Relaxed structures from a DFT study of gaseous B(PH3); name: (phosphine)boron

They can include metastable forms and fragments. An ion may have rearranged or come apart. Learned potentials proposed many of the starting structures.

The neutral form of B(PH3) (1 B, 3 H and 1 P atoms, doublet), relaxed in ωB97X-D3(BJ):
5
pbc="F F F"
B -1.826 0.22 -0.837
P -0.012 0.093 0.104
H 0.547 -0.888 -0.734
H 0.26 -0.478 1.373
H 1.031 1.054 0.094

The cation of B(PH3) (1 B, 3 H and 1 P atoms, charge +1, singlet), relaxed in ωB97X-D3(BJ):
5
pbc="F F F"
B 1.235 1.478 -0.866
P -0.068 -0.081 0.046
H 0.522 -1.354 0.054
H -0.393 0.194 1.383
H -1.295 -0.236 -0.617

The anion of B(PH3) (1 B, 3 H and 1 P atoms, charge -1, triplet), relaxed in ωB97X-D3(BJ):
5
pbc="F F F"
B 1.869 0.642 0.031
P 0.09 0.031 0.001
H -0.905 0.552 -0.914
H -0.791 0.125 1.147
H -0.263 -1.349 -0.265
